Relaxed structures: Fm-3m Au(111) on R-3m SmSI(0001)

7 cells of Au(111) on 3 of SmSI(0001), with [2-31] along [10-10]; the film is strained by +2.6% and +2.6% in the plane and −3.4% along its normal. The learned potential PET-MAD placed the film on the substrate, for up to three pairs of terminations. DFT then relaxed up to 6 Å on each side of the interface, with the rest of the substrate held and the rest of the film rigid, and the same atoms of each slab alone.

The interface (Au35I12S12Sm12), relaxed in r2SCAN+rVV10:
71
Lattice="0 7.8925 0 -6.8351 -3.9462 0 0 0 44.8" pbc="T T F"
I -4.557 0.001 7.187
I 0 0.001 7.187
I -2.279 3.947 7.187
Sm -2.28 -1.315 9.13
Sm -4.558 2.631 9.13
Sm -0.001 2.631 9.13
S -4.556 -2.63 9.848
S -6.834 1.316 9.848
S -2.277 1.316 9.848
S -2.278 -1.315 11.857
S -4.557 2.631 11.857
S 0 2.631 11.857
Sm -4.557 -2.631 12.619
Sm -2.278 1.315 12.619
Sm 0 5.262 12.619
I -4.557 0 14.621
I 0 0 14.621
I -2.278 3.946 14.621
I -2.278 -1.315 17.937
I -4.557 2.631 17.937
I 0 2.631 17.937
Sm -4.557 -2.631 19.94
Sm -2.278 1.315 19.94
Sm 0 5.262 19.94
S -4.557 0 20.701
S 0 0 20.701
S -2.278 3.946 20.701
S -4.558 -2.632 22.758
S -6.832 1.317 22.759
S -2.276 1.312 22.758
Sm -4.553 -0.002 23.503
Sm -6.832 3.946 23.503
Sm -2.274 3.945 23.498
I -6.834 -1.312 25.487
I -4.542 2.628 25.48
I -2.281 6.567 25.486
Au -3.699 2.841 28.54
Au -0.794 3.477 28.541
Au -2.787 5.66 28.539
Au -5.682 -2.812 28.555
Au -4.694 0.039 28.564
Au -1.769 0.63 28.565
Au -6.668 2.296 28.567
Au -4.365 -1.666 30.846
Au -0.451 1.726 30.85
Au -2.41 3.986 30.842
Au -1.444 6.802 30.849
Au -6.319 0.591 30.855
Au -3.386 1.163 30.853
Au -5.335 3.407 30.852
Au -5.961 -1.095 33.124
Au -3.032 -0.531 33.124
Au -0.103 0.032 33.124
Au -4.985 1.724 33.124
Au -2.056 2.287 33.124
Au -4.008 4.542 33.124
Au -1.079 5.106 33.124
Au -5.634 -2.787 35.409
Au -4.657 0.032 35.409
Au -1.728 0.595 35.409
Au -6.61 2.287 35.409
Au -3.681 2.85 35.409
Au -0.752 3.414 35.409
Au -2.705 5.669 35.409
Au -4.335 -1.659 37.742
Au -6.287 0.596 37.742
Au -3.358 1.16 37.742
Au -0.429 1.723 37.742
Au -5.311 3.415 37.742
Au -2.382 3.978 37.742
Au -1.405 6.797 37.742

The strained slab of Fm-3m Au(111) alone (Au35), relaxed in r2SCAN+rVV10:
35
Lattice="0 7.8925 0 -6.8351 -3.9462 0 0 0 22.4" pbc="T T F"
Au -5.673 -2.786 6.584
Au -4.697 0.033 6.584
Au -1.768 0.596 6.584
Au -6.65 2.288 6.584
Au -3.721 2.851 6.584
Au -0.791 3.415 6.584
Au -2.744 5.67 6.584
Au -4.373 -1.657 8.912
Au -6.326 0.598 8.912
Au -3.396 1.162 8.912
Au -0.467 1.726 8.912
Au -5.349 3.417 8.912
Au -2.42 3.981 8.912
Au -1.444 6.8 8.912
Au -6 -1.09 11.199
Au -3.071 -0.526 11.199
Au -0.141 0.037 11.199
Au -5.024 1.729 11.199
Au -2.094 2.292 11.199
Au -4.047 4.547 11.199
Au -1.118 5.111 11.199
Au -5.673 -2.782 13.483
Au -4.696 0.037 13.483
Au -1.767 0.6 13.483
Au -6.649 2.292 13.483
Au -3.72 2.855 13.483
Au -0.791 3.419 13.483
Au -2.744 5.674 13.483
Au -4.373 -1.654 15.816
Au -6.326 0.601 15.816
Au -3.397 1.165 15.816
Au -0.468 1.728 15.816
Au -5.35 3.42 15.816
Au -2.421 3.983 15.816
Au -1.444 6.802 15.816
